Relaxed structures from a DFT study of the reaction O-H* + GaEt3 → O-GaEt2* + C2H6 (first ligand exchange) on hydroxylated β-Ga2O3(010), with 5.8 terminal OH and 5.8 bridging OH per nm²

They can include metastable forms and reference structures, such as a clean host or a free molecule. Learned potentials proposed many of the starting structures, and made any amorphous part.

A slab (Ga48H32O88), relaxed in r2SCAN+rVV10 with the first 64 atoms held:
168
Lattice="11.595 0 0 -2.9132 11.8541 0 0 0 27.5" pbc="T T F"
H 0.086 2.013 6
H 5.876 2.017 6.003
H 3.481 5.823 6.08
H 9.279 5.826 6.08
H 0.776 6.104 6.14
H 6.575 6.106 6.142
H 3.143 9.469 6.338
H 8.938 9.467 6.337
O 2.661 6.245 6.366
O 8.458 6.245 6.366
O -0.102 5.953 6.536
O 5.697 5.956 6.538
O 2.764 10.25 6.752
O 8.56 10.249 6.75
O -0.211 1.915 6.909
O 5.583 1.913 6.912
H -0.789 7.461 7.334
H 5.008 7.463 7.335
H 4.661 0.448 7.402
H 10.461 0.448 7.402
H -1.98 11.414 7.382
H 3.818 11.414 7.382
H 4.384 3.201 7.571
H 10.173 3.206 7.567
Ga 0.117 4.928 8.009
Ga 5.914 4.929 8.009
Ga 2.827 6.977 7.999
Ga 8.624 6.977 8
O 1.466 0.061 8.066
O 7.262 0.062 8.067
O -1.32 7.886 8.054
O 4.476 7.888 8.054
O 1.3 11.826 8.138
O 7.098 11.827 8.137
O 1.547 3.789 8.156
O 7.344 3.789 8.156
O 4.306 3.982 8.152
O 10.102 3.982 8.155
O 1.374 8.075 8.206
O 7.172 8.075 8.206
Ga 1.709 9.922 8.244
Ga 7.506 9.922 8.244
Ga 1.116 1.959 8.26
Ga 6.912 1.959 8.261
Ga 2.921 4.041 9.534
Ga 8.717 4.042 9.535
Ga 4.236 1.048 9.644
Ga 10.034 1.049 9.644
O 2.686 2.036 9.598
O 8.483 2.036 9.598
O 0.06 5.902 9.586
O 5.857 5.903 9.587
O 2.857 5.961 9.554
O 8.654 5.961 9.554
Ga -0.03 7.827 9.558
Ga 5.768 7.827 9.558
O 0.17 9.834 9.603
O 5.967 9.835 9.604
Ga -1.381 10.825 9.586
Ga 4.416 10.825 9.586
O 2.834 9.941 9.747
O 8.632 9.941 9.747
O 0.026 1.931 9.768
O 5.823 1.93 9.769
O 9.948 3.982 11.047
O -1.293 7.882 11.039
O 4.506 7.877 11.041
O 1.544 3.847 11.136
O 7.339 3.852 11.132
O 4.152 3.981 11.05
Ga -0.032 4.838 11.07
Ga 5.762 4.847 11.081
Ga 2.898 7.001 11.071
Ga 8.696 7.004 11.071
O 1.329 8.012 11.138
O 7.128 8.012 11.142
O 4.276 0.045 11.185
O 10.072 0.048 11.188
Ga 1.328 1.871 11.222
Ga 7.127 1.873 11.215
Ga 1.546 9.988 11.209
Ga 7.348 9.991 11.215
O -1.403 11.815 11.157
O 4.394 11.817 11.151
Ga 2.994 4.041 12.573
Ga 8.781 4.052 12.56
O 0.049 5.901 12.572
O 5.846 5.898 12.594
O 2.816 5.958 12.589
O 8.612 5.967 12.593
Ga -0.13 7.818 12.566
Ga 5.672 7.813 12.569
O 0.087 9.804 12.644
O 5.893 9.797 12.646
Ga 4.351 1.062 12.724
Ga 10.154 1.066 12.73
O 0.177 1.921 12.749
O 5.963 1.932 12.743
O 2.778 2.058 12.656
O 8.574 2.062 12.65
O 2.705 9.937 12.741
Ga -1.481 10.816 12.714
Ga 4.321 10.8 12.694
O 8.503 9.942 12.752
O 4.294 3.988 14.014
O 10.089 4.003 14
O -1.422 7.853 14.017
O 4.379 7.866 14.01
Ga 0.085 4.886 14.09
Ga 5.87 4.89 14.129
Ga 2.798 6.971 14.123
Ga 8.589 6.963 14.138
O 4.278 0.03 14.246
Ga 7.215 1.903 14.224
O 1.638 3.9 14.182
O 7.436 3.914 14.16
O 1.237 7.953 14.152
O 7.034 7.95 14.181
Ga 1.436 9.954 14.223
Ga 7.236 9.959 14.239
O 4.38 11.827 14.228
O 10.071 0.034 14.252
Ga 1.431 1.9 14.263
O -1.428 11.831 14.266
Ga 3.213 4.014 15.549
Ga 8.996 3.998 15.508
Ga -0.308 7.85 15.528
Ga 5.473 7.845 15.54
O 2.831 2.161 15.625
O 8.583 2.161 15.616
O 2.83 5.91 15.642
O 0.091 5.956 15.604
O 0.04 9.696 15.583
O 5.827 9.705 15.603
O 0.049 1.957 15.665
O 5.902 1.957 15.734
O 5.873 5.948 15.652
O 8.642 5.889 15.672
O 2.736 9.896 15.749
Ga 4.254 1.03 15.806
Ga 10.021 1.036 15.809
O 8.532 9.908 15.75
Ga -1.404 10.805 15.81
Ga 4.384 10.812 15.773
H -0.026 2.747 16.233
H -0.356 5.468 16.335
H 3.345 6.403 16.348
H 6.47 1.586 16.443
H 5.363 5.461 16.361
H 9.17 6.398 16.357
H 2.187 10.335 16.445
H 7.997 10.316 16.471
O 10.32 4.034 16.859
O 4.303 4.295 17.015
O -1.374 7.523 17.013
O 4.374 7.564 17.003
O 10.189 0.002 17.281
H 3.866 8.338 17.263
O 1.531 11.841 17.279
O 4.389 11.841 17.275
H 4.73 3.505 17.356
H -1.764 8.302 17.42
O -1.209 11.527 17.445
H 0.922 0.157 17.731
H 0.644 11.696 17.661
H 3.55 11.736 17.748
H 6.406 11.734 17.692
H 10.027 4.03 17.773

A slab (C4Ga49H41O88), relaxed in r2SCAN+rVV10 with the first 64 atoms held:
182
Lattice="11.595 0 0 -2.9132 11.8541 0 0 0 27.5" pbc="T T F"
H 0.086 2.013 6
H 5.876 2.017 6.003
H 3.481 5.823 6.08
H 9.279 5.826 6.08
H 0.776 6.104 6.14
H 6.575 6.106 6.142
H 3.143 9.469 6.338
H 8.938 9.467 6.337
O 2.661 6.245 6.365
O 8.458 6.245 6.366
O -0.102 5.953 6.536
O 5.697 5.956 6.537
O 2.764 10.25 6.752
O 8.56 10.249 6.751
O -0.211 1.915 6.909
O 5.583 1.913 6.912
H -0.789 7.461 7.334
H 5.008 7.463 7.335
H 4.661 0.448 7.402
H 10.461 0.448 7.402
H -1.98 11.414 7.382
H 3.818 11.414 7.382
H 4.384 3.201 7.571
H 10.173 3.206 7.567
Ga 0.117 4.928 8.009
Ga 5.914 4.929 8.009
Ga 2.827 6.977 7.999
Ga 8.624 6.977 8
O 1.466 0.061 8.066
O 7.263 0.061 8.067
O -1.32 7.886 8.054
O 4.477 7.888 8.054
O 1.3 11.826 8.139
O 7.098 11.827 8.137
O 1.547 3.789 8.156
O 7.344 3.789 8.156
O 4.306 3.982 8.152
O 10.102 3.982 8.155
O 1.374 8.075 8.207
O 7.172 8.075 8.207
Ga 1.709 9.922 8.244
Ga 7.506 9.922 8.243
Ga 1.116 1.959 8.26
Ga 6.912 1.959 8.261
Ga 2.921 4.041 9.534
Ga 8.717 4.042 9.535
Ga 4.236 1.048 9.645
Ga 10.034 1.049 9.644
O 2.686 2.036 9.598
O 8.483 2.036 9.598
O 0.06 5.902 9.586
O 5.857 5.903 9.587
O 2.857 5.961 9.554
O 8.654 5.961 9.555
Ga -0.029 7.827 9.558
Ga 5.768 7.827 9.558
O 0.17 9.835 9.603
O 5.967 9.835 9.604
Ga -1.381 10.825 9.586
Ga 4.416 10.825 9.586
O 2.834 9.941 9.747
O 8.632 9.941 9.747
O 0.026 1.931 9.768
O 5.823 1.93 9.769
O 4.15 3.979 11.047
O 9.948 3.98 11.048
O -1.294 7.88 11.041
O 4.504 7.879 11.04
O 1.541 3.848 11.132
O 7.34 3.848 11.133
Ga -0.035 4.839 11.069
Ga 5.763 4.838 11.07
Ga 2.896 7.003 11.073
Ga 8.694 7.003 11.074
O 1.329 8.014 11.14
O 7.127 8.014 11.14
O 4.276 0.046 11.187
O 10.073 0.048 11.189
Ga 1.33 1.871 11.218
Ga 7.128 1.868 11.22
Ga 1.55 9.992 11.216
Ga 7.346 9.992 11.21
O -1.401 11.814 11.155
O 4.397 11.814 11.157
Ga 2.987 4.042 12.562
Ga 8.782 4.044 12.563
O 0.049 5.904 12.57
O 5.846 5.901 12.572
O 2.812 5.959 12.591
O 8.613 5.962 12.594
Ga -0.128 7.82 12.567
Ga 5.668 7.816 12.566
O 5.886 9.8 12.649
Ga 4.356 1.065 12.731
Ga 10.151 1.062 12.735
O 0.174 1.917 12.743
O 5.971 1.925 12.739
O 2.777 2.059 12.653
O 8.575 2.061 12.66
O 0.09 9.796 12.652
O 2.709 9.936 12.747
O 8.503 9.94 12.745
Ga -1.477 10.808 12.703
Ga 4.317 10.816 12.715
O 4.293 4.012 14.002
O 10.091 4.006 14
O -1.414 7.842 14.026
O 4.377 7.844 14.017
Ga 0.085 4.887 14.085
Ga 5.88 4.896 14.095
Ga 2.797 6.948 14.14
Ga 8.593 6.958 14.14
O 4.26 0.028 14.242
O 1.639 3.905 14.165
O 7.438 3.916 14.17
O 1.248 7.946 14.173
O 7.035 7.941 14.162
Ga 1.457 9.959 14.244
Ga 7.224 9.952 14.223
O 10.064 0.028 14.258
Ga 1.418 1.897 14.252
Ga 7.208 1.9 14.258
O -1.441 11.823 14.26
O 4.366 11.832 14.262
Ga 3.214 3.984 15.519
Ga 9.013 3.996 15.517
Ga -0.292 7.833 15.534
Ga 5.479 7.851 15.536
O 0.028 1.965 15.638
O 5.817 1.989 15.624
O 2.793 2.15 15.617
O 8.583 2.168 15.636
O 0.11 5.941 15.61
O 5.897 5.955 15.623
O 0.032 9.683 15.592
O 5.834 9.694 15.589
O 2.853 5.875 15.674
O 8.654 5.888 15.68
O 8.531 9.87 15.73
Ga 4.226 1.004 15.826
Ga 10.009 1.03 15.817
O 2.727 9.926 15.76
Ga -1.414 10.766 15.765
Ga 4.386 10.805 15.812
H -0.028 2.74 16.227
H 5.753 2.76 16.217
H -0.339 5.45 16.339
H 5.438 5.469 16.349
H 3.379 6.391 16.359
H 9.186 6.395 16.363
H 7.998 10.279 16.45
H 2.192 10.415 16.458
O 4.521 4.038 16.882
O 10.341 4.038 16.866
O -1.349 7.504 17.027
O 4.396 7.525 17.008
O 1.485 11.783 17.231
O 10.278 0.013 17.293
H 3.938 8.292 17.368
O -1.399 11.509 17.438
O 4.595 11.577 17.424
H -1.716 8.281 17.456
H 0.642 0.003 17.694
H 6.684 0.151 17.69
H 6.498 11.703 17.707
H 1.768 2.564 17.818
H 4.198 3.986 17.786
H 10.053 4.022 17.782
H 1.302 8.825 17.871
Ga 0.243 11.709 18.629
C 1.694 2.45 18.903
C 1.543 9.072 18.909
H 2.517 9.572 18.9
H 0.737 1.956 19.098
H 3.808 2.187 19.316
H 1.63 3.448 19.35
H 1.661 8.128 19.449
C 2.869 1.636 19.453
H -0.499 9.447 19.527
C 0.467 9.966 19.529
H 2.761 1.513 20.536
H 0.698 10.149 20.583

A slab (C4Ga49H41O88), relaxed in r2SCAN+rVV10 with the first 64 atoms held:
182
Lattice="11.595 0 0 -2.9132 11.8541 0 0 0 27.5" pbc="T T F"
H 0.086 2.013 6
H 5.876 2.017 6.003
H 3.481 5.823 6.08
H 9.279 5.826 6.08
H 0.776 6.104 6.14
H 6.575 6.106 6.142
H 3.143 9.469 6.338
H 8.938 9.467 6.337
O 2.661 6.245 6.365
O 8.458 6.245 6.366
O -0.102 5.953 6.536
O 5.697 5.956 6.537
O 2.764 10.25 6.752
O 8.56 10.249 6.751
O -0.211 1.915 6.909
O 5.583 1.913 6.912
H -0.789 7.461 7.334
H 5.008 7.463 7.335
H 4.661 0.448 7.402
H 10.461 0.448 7.402
H -1.98 11.414 7.382
H 3.818 11.414 7.382
H 4.384 3.201 7.571
H 10.173 3.206 7.567
Ga 0.117 4.928 8.009
Ga 5.914 4.929 8.009
Ga 2.827 6.977 7.999
Ga 8.624 6.977 8
O 1.466 0.061 8.066
O 7.263 0.061 8.067
O -1.32 7.886 8.054
O 4.477 7.888 8.054
O 1.3 11.826 8.139
O 7.098 11.827 8.137
O 1.547 3.789 8.156
O 7.344 3.789 8.156
O 4.306 3.982 8.152
O 10.102 3.982 8.155
O 1.374 8.075 8.207
O 7.172 8.075 8.207
Ga 1.709 9.922 8.244
Ga 7.506 9.922 8.243
Ga 1.116 1.959 8.26
Ga 6.912 1.959 8.261
Ga 2.921 4.041 9.534
Ga 8.717 4.042 9.535
Ga 4.236 1.048 9.645
Ga 10.034 1.049 9.644
O 2.686 2.036 9.598
O 8.483 2.036 9.598
O 0.06 5.902 9.586
O 5.857 5.903 9.587
O 2.857 5.961 9.554
O 8.654 5.961 9.555
Ga -0.029 7.827 9.558
Ga 5.768 7.827 9.558
O 0.17 9.835 9.603
O 5.967 9.835 9.604
Ga -1.381 10.825 9.586
Ga 4.416 10.825 9.586
O 2.834 9.941 9.747
O 8.632 9.941 9.747
O 0.026 1.931 9.768
O 5.823 1.93 9.769
O 4.15 3.979 11.047
O 9.947 3.981 11.048
O -1.293 7.88 11.042
O 4.504 7.879 11.04
O 1.541 3.848 11.132
O 7.34 3.848 11.133
Ga -0.035 4.839 11.068
Ga 5.762 4.837 11.069
Ga 2.896 7.002 11.073
Ga 8.695 7.003 11.075
O 1.33 8.014 11.141
O 7.126 8.014 11.139
O 4.276 0.046 11.187
O 10.073 0.048 11.188
Ga 1.331 1.871 11.218
Ga 7.128 1.868 11.22
Ga 1.551 9.991 11.217
Ga 7.345 9.992 11.21
O -1.401 11.815 11.154
O 4.397 11.813 11.158
Ga 2.986 4.042 12.562
Ga 8.781 4.045 12.563
O 0.05 5.904 12.569
O 5.847 5.9 12.571
O 2.813 5.96 12.592
O 8.615 5.963 12.596
Ga -0.127 7.821 12.569
Ga 5.668 7.815 12.565
O 5.886 9.799 12.649
Ga 4.356 1.063 12.732
Ga 10.152 1.064 12.733
O 0.174 1.92 12.741
O 5.971 1.924 12.74
O 2.778 2.059 12.653
O 8.575 2.06 12.659
O 0.091 9.796 12.653
O 8.503 9.938 12.744
Ga -1.477 10.806 12.699
Ga 4.317 10.816 12.716
O 2.709 9.937 12.751
O 4.293 4.011 14.001
O 10.091 4.006 14
O -1.411 7.842 14.031
O 4.38 7.843 14.019
Ga 0.086 4.884 14.081
Ga 5.881 4.894 14.092
Ga 2.799 6.949 14.141
Ga 8.597 6.959 14.143
O 4.26 0.028 14.244
O 1.642 3.905 14.164
O 7.441 3.917 14.169
O 1.251 7.949 14.176
O 7.037 7.94 14.162
Ga 7.223 9.954 14.221
O 10.064 0.029 14.256
Ga 1.419 1.896 14.251
Ga 7.208 1.899 14.257
Ga 1.458 9.96 14.25
O -1.442 11.823 14.253
O 4.364 11.83 14.265
Ga 3.216 3.983 15.519
Ga 9.014 3.996 15.517
Ga -0.286 7.833 15.538
Ga 5.489 7.849 15.533
O 0.026 1.968 15.633
O 5.817 1.991 15.622
O 2.793 2.151 15.619
O 8.582 2.168 15.635
O 0.115 5.938 15.603
O 5.901 5.951 15.62
O 0.031 9.686 15.597
O 5.834 9.695 15.587
O 2.857 5.877 15.675
O 8.658 5.889 15.684
O 8.53 9.866 15.725
Ga 4.228 1.006 15.827
Ga 10.009 1.031 15.814
O 2.72 9.927 15.777
Ga -1.419 10.766 15.758
Ga 4.383 10.802 15.815
H -0.03 2.743 16.224
H 5.756 2.761 16.217
H -0.332 5.452 16.336
H 5.443 5.467 16.348
H 3.384 6.388 16.36
H 9.186 6.39 16.371
H 7.997 10.264 16.45
H 2.185 10.43 16.466
O 4.521 4.038 16.884
O 10.342 4.036 16.866
O -1.321 7.488 17.038
O 4.417 7.524 17.013
O 1.489 11.787 17.235
O 10.277 0.017 17.293
H 3.991 8.301 17.386
O -1.411 11.568 17.402
O 4.598 11.576 17.425
H -1.608 8.245 17.556
H 0.62 0.035 17.659
H 6.684 0.142 17.698
H 6.497 11.71 17.708
H 4.198 3.979 17.787
H 10.053 4.02 17.781
H 1.783 2.563 17.857
H 0.523 9.212 18.54
Ga 0.22 11.701 18.609
C 1.726 2.45 18.943
H 0.764 1.975 19.156
H 3.842 2.149 19.327
H 1.691 3.45 19.391
H -1.888 9.573 19.361
C 0.277 9.886 19.369
C 2.895 1.614 19.474
C -1.032 9.457 20.034
H 1.105 9.804 20.079
H -1.013 8.413 20.36
H 2.798 1.484 20.556
H -1.253 10.066 20.914

A slab (C4Ga49H41O88), relaxed in r2SCAN+rVV10 with the first 64 atoms held:
182
Lattice="11.595 0 0 -2.9132 11.8541 0 0 0 27.5" pbc="T T F"
H 0.086 2.013 6
H 5.876 2.017 6.003
H 3.481 5.823 6.08
H 9.279 5.826 6.08
H 0.776 6.104 6.14
H 6.575 6.106 6.142
H 3.143 9.469 6.338
H 8.938 9.467 6.337
O 2.661 6.245 6.365
O 8.458 6.245 6.366
O -0.102 5.953 6.536
O 5.697 5.956 6.537
O 2.764 10.25 6.752
O 8.56 10.249 6.751
O -0.211 1.915 6.909
O 5.583 1.913 6.912
H -0.789 7.461 7.334
H 5.008 7.463 7.335
H 4.661 0.448 7.402
H 10.461 0.448 7.402
H -1.98 11.414 7.382
H 3.818 11.414 7.382
H 4.384 3.201 7.571
H 10.173 3.206 7.567
Ga 0.117 4.928 8.009
Ga 5.914 4.929 8.009
Ga 2.827 6.977 7.999
Ga 8.624 6.977 8
O 1.466 0.061 8.066
O 7.263 0.061 8.067
O -1.32 7.886 8.054
O 4.477 7.888 8.054
O 1.3 11.826 8.139
O 7.098 11.827 8.137
O 1.547 3.789 8.156
O 7.344 3.789 8.156
O 4.306 3.982 8.152
O 10.102 3.982 8.155
O 1.374 8.075 8.207
O 7.172 8.075 8.207
Ga 1.709 9.922 8.244
Ga 7.506 9.922 8.243
Ga 1.116 1.959 8.26
Ga 6.912 1.959 8.261
Ga 2.921 4.041 9.534
Ga 8.717 4.042 9.535
Ga 4.236 1.048 9.645
Ga 10.034 1.049 9.644
O 2.686 2.036 9.598
O 8.483 2.036 9.598
O 0.06 5.902 9.586
O 5.857 5.903 9.587
O 2.857 5.961 9.554
O 8.654 5.961 9.555
Ga -0.029 7.827 9.558
Ga 5.768 7.827 9.558
O 0.17 9.835 9.603
O 5.967 9.835 9.604
Ga -1.381 10.825 9.586
Ga 4.416 10.825 9.586
O 2.834 9.941 9.747
O 8.632 9.941 9.747
O 0.026 1.931 9.768
O 5.823 1.93 9.769
O 4.15 3.98 11.047
O 9.948 3.98 11.048
O -1.293 7.881 11.041
O 4.504 7.879 11.04
O 1.541 3.848 11.133
O 7.34 3.848 11.132
Ga -0.035 4.839 11.069
Ga 5.763 4.837 11.069
Ga 2.897 7.003 11.073
Ga 8.694 7.003 11.074
O 1.33 8.014 11.14
O 7.127 8.015 11.14
O 4.276 0.046 11.186
O 10.074 0.048 11.188
Ga 1.331 1.87 11.219
Ga 7.128 1.868 11.219
Ga 1.551 9.991 11.217
Ga 7.346 9.992 11.211
O -1.402 11.814 11.155
O 4.397 11.813 11.158
Ga 2.986 4.043 12.562
Ga 8.781 4.044 12.562
O 0.049 5.905 12.57
O 5.846 5.901 12.571
O 2.812 5.96 12.592
O 8.614 5.962 12.593
Ga -0.128 7.821 12.567
Ga 5.668 7.816 12.566
O 5.886 9.8 12.649
Ga 4.356 1.064 12.729
Ga 10.151 1.062 12.734
O 0.175 1.916 12.743
O 5.971 1.926 12.738
O 2.777 2.059 12.654
O 8.576 2.06 12.659
O 0.091 9.796 12.653
O 2.709 9.935 12.75
O 8.503 9.941 12.746
Ga -1.477 10.808 12.704
Ga 4.317 10.816 12.716
O 4.292 4.012 14.002
O 10.092 4.006 13.999
O -1.414 7.842 14.026
O 4.379 7.843 14.02
Ga 0.085 4.888 14.084
Ga 5.88 4.893 14.093
Ga 2.797 6.95 14.141
Ga 8.594 6.956 14.14
O 4.26 0.028 14.24
O 1.64 3.907 14.166
O 7.44 3.916 14.166
O 1.248 7.948 14.174
O 7.037 7.94 14.162
Ga 1.457 9.959 14.249
Ga 7.225 9.953 14.224
O 10.063 0.029 14.258
Ga 1.418 1.898 14.253
Ga 7.209 1.899 14.256
O -1.442 11.823 14.261
O 4.364 11.831 14.264
Ga 3.214 3.985 15.52
Ga 9.014 3.996 15.516
Ga -0.293 7.834 15.533
Ga 5.486 7.849 15.535
O 0.027 1.965 15.638
O 5.817 1.996 15.619
O 2.792 2.153 15.619
O 8.583 2.169 15.635
O 0.111 5.942 15.609
O 5.899 5.951 15.62
O 0.03 9.683 15.596
O 5.833 9.694 15.588
O 2.855 5.878 15.676
O 8.654 5.886 15.679
O 8.53 9.871 15.732
Ga 4.229 1.01 15.82
Ga 10.008 1.03 15.816
O 2.719 9.926 15.774
Ga -1.416 10.768 15.768
Ga 4.382 10.801 15.813
H -0.032 2.743 16.225
H 5.757 2.764 16.215
H -0.338 5.45 16.338
H 5.441 5.466 16.348
H 3.381 6.39 16.362
H 9.187 6.394 16.362
H 7.996 10.28 16.451
H 2.182 10.436 16.461
O 4.521 4.04 16.882
O 10.344 4.038 16.864
O -1.351 7.497 17.024
O 4.416 7.519 17.015
O 1.493 11.787 17.222
O 10.276 0.013 17.293
H 3.994 8.293 17.402
O -1.403 11.522 17.437
O 4.6 11.578 17.422
H -1.718 8.268 17.464
H 0.637 0.015 17.69
H 6.688 0.144 17.699
H 6.495 11.704 17.705
H 1.77 2.546 17.84
H 4.199 3.981 17.787
H 10.056 4.018 17.781
Ga 0.246 11.7 18.62
H 0.177 9.186 18.65
C 1.727 2.445 18.928
H 2.629 9.837 18.911
H 0.772 1.961 19.157
H 3.85 2.169 19.285
H 1.685 3.449 19.364
C 0.503 9.913 19.403
C 2.911 1.628 19.454
C 1.969 9.654 19.764
H 2.139 8.625 20.096
H -0.138 9.763 20.276
H 2.831 1.514 20.539
H 2.311 10.313 20.567

A slab (C4Ga49H41O88), relaxed in r2SCAN+rVV10 with the first 64 atoms held:
182
Lattice="11.595 0 0 -2.9132 11.8541 0 0 0 27.5" pbc="T T F"
H 0.086 2.013 6
H 5.876 2.017 6.003
H 3.481 5.823 6.08
H 9.279 5.826 6.08
H 0.776 6.104 6.14
H 6.575 6.106 6.142
H 3.143 9.469 6.338
H 8.938 9.467 6.337
O 2.661 6.245 6.366
O 8.458 6.245 6.366
O -0.102 5.953 6.536
O 5.697 5.956 6.538
O 2.764 10.25 6.752
O 8.56 10.249 6.75
O -0.211 1.915 6.909
O 5.583 1.913 6.912
H -0.789 7.461 7.334
H 5.008 7.463 7.335
H 4.661 0.448 7.402
H 10.461 0.448 7.402
H -1.98 11.414 7.382
H 3.818 11.414 7.382
H 4.384 3.201 7.571
H 10.173 3.206 7.567
Ga 0.117 4.928 8.009
Ga 5.914 4.929 8.009
Ga 2.827 6.977 7.999
Ga 8.624 6.977 8
O 1.466 0.061 8.066
O 7.262 0.062 8.067
O -1.32 7.886 8.054
O 4.476 7.888 8.054
O 1.3 11.826 8.138
O 7.098 11.827 8.137
O 1.547 3.789 8.156
O 7.344 3.789 8.156
O 4.306 3.982 8.152
O 10.102 3.982 8.155
O 1.374 8.075 8.206
O 7.172 8.075 8.206
Ga 1.709 9.922 8.244
Ga 7.506 9.922 8.244
Ga 1.116 1.959 8.26
Ga 6.912 1.959 8.261
Ga 2.921 4.041 9.534
Ga 8.717 4.042 9.535
Ga 4.236 1.048 9.644
Ga 10.034 1.049 9.644
O 2.686 2.036 9.598
O 8.483 2.036 9.598
O 0.06 5.902 9.586
O 5.857 5.903 9.587
O 2.857 5.961 9.554
O 8.654 5.961 9.554
Ga -0.03 7.827 9.558
Ga 5.768 7.827 9.558
O 0.17 9.834 9.603
O 5.967 9.835 9.604
Ga -1.381 10.825 9.586
Ga 4.416 10.825 9.586
O 2.834 9.941 9.747
O 8.632 9.941 9.747
O 0.026 1.931 9.768
O 5.823 1.93 9.769
O 4.152 3.975 11.046
O 9.948 3.984 11.047
O -1.298 7.879 11.043
O 4.504 7.878 11.039
O 1.542 3.847 11.133
O 7.341 3.85 11.129
Ga -0.034 4.839 11.068
Ga 5.763 4.837 11.069
Ga 2.896 7.005 11.07
Ga 8.692 6.994 11.088
O 1.329 8.016 11.14
O 7.126 8.01 11.139
O 4.275 0.045 11.188
O 10.072 0.045 11.185
Ga 1.331 1.87 11.217
Ga 7.128 1.869 11.22
Ga 1.552 9.99 11.214
Ga 7.347 9.989 11.209
O -1.398 11.814 11.154
O 4.397 11.813 11.158
Ga 2.989 4.039 12.56
Ga 8.78 4.048 12.56
O 0.053 5.911 12.566
O 5.847 5.898 12.572
O 2.811 5.953 12.583
O 8.615 5.964 12.616
Ga -0.14 7.821 12.567
Ga 5.675 7.812 12.564
O 5.89 9.792 12.645
Ga 4.358 1.064 12.731
Ga 10.151 1.064 12.726
O 0.175 1.918 12.737
O 5.97 1.927 12.741
O 2.78 2.06 12.658
O 8.576 2.063 12.653
O 0.089 9.794 12.655
O 2.711 9.943 12.749
O 8.507 9.935 12.738
Ga -1.48 10.81 12.705
Ga 4.326 10.815 12.716
O 4.293 4.014 14.006
O 10.096 4.018 13.987
O 4.385 7.83 14.01
Ga 0.087 4.902 14.083
Ga 5.883 4.898 14.098
Ga 2.803 6.943 14.128
O -1.424 7.831 14.052
O 10.051 0.024 14.238
O 1.632 3.906 14.169
O 7.433 3.909 14.159
Ga 8.594 6.909 14.207
O 1.254 7.944 14.162
O 7.047 7.929 14.184
Ga 7.239 9.948 14.22
Ga 1.453 9.96 14.233
O 4.272 0.033 14.254
Ga 1.41 1.892 14.253
Ga 7.219 1.911 14.255
O -1.417 11.824 14.252
O 4.358 11.842 14.261
Ga 3.202 3.993 15.514
Ga 9.032 4.018 15.515
Ga -0.267 7.837 15.512
Ga 5.488 7.848 15.532
O 0.049 1.919 15.643
O 2.788 2.162 15.631
O 8.602 2.183 15.628
O 5.902 5.946 15.64
O 0.101 5.967 15.612
O 0.049 9.683 15.592
O 5.813 9.699 15.551
O 5.834 1.973 15.651
O 2.837 5.877 15.665
O 8.541 9.909 15.709
Ga 4.222 1.034 15.814
Ga 10.014 1.017 15.804
O 8.692 5.878 15.755
O 2.735 9.908 15.755
Ga -1.4 10.796 15.788
Ga 4.388 10.818 15.805
H -0.069 2.74 16.173
H 5.782 2.748 16.239
H -0.348 5.419 16.308
H 5.416 5.453 16.346
H 3.367 6.411 16.342
H 8.019 10.327 16.437
H 2.2 10.349 16.461
O 10.488 3.984 16.761
O 4.516 4.049 16.88
O 4.336 7.527 16.965
O -1.184 7.685 17.191
H 6.997 8.667 17.237
H 3.882 8.312 17.287
O 7.319 11.831 17.266
O 1.517 11.852 17.28
O 4.565 11.544 17.44
Ga 8.712 6.673 17.51
O -1.233 11.455 17.457
H 0.88 0.066 17.733
H 6.661 0.113 17.732
H 10.234 3.995 17.688
H -1.211 8.528 17.66
H 0.636 11.691 17.664
H 6.445 11.678 17.668
H 4.204 4.009 17.787
H 8.01 3.516 17.903
C 7.402 8.046 18.036
H 6.784 4.614 18.519
H 6.553 7.513 18.474
C 7.77 4.19 18.735
H 8.797 9.624 18.658
C 8.813 5.297 18.94
C 8.03 8.973 19.087
H 9.804 4.888 19.166
H 7.284 9.636 19.535
H 7.662 3.549 19.614
H 8.545 5.859 19.842
H 8.494 8.411 19.903
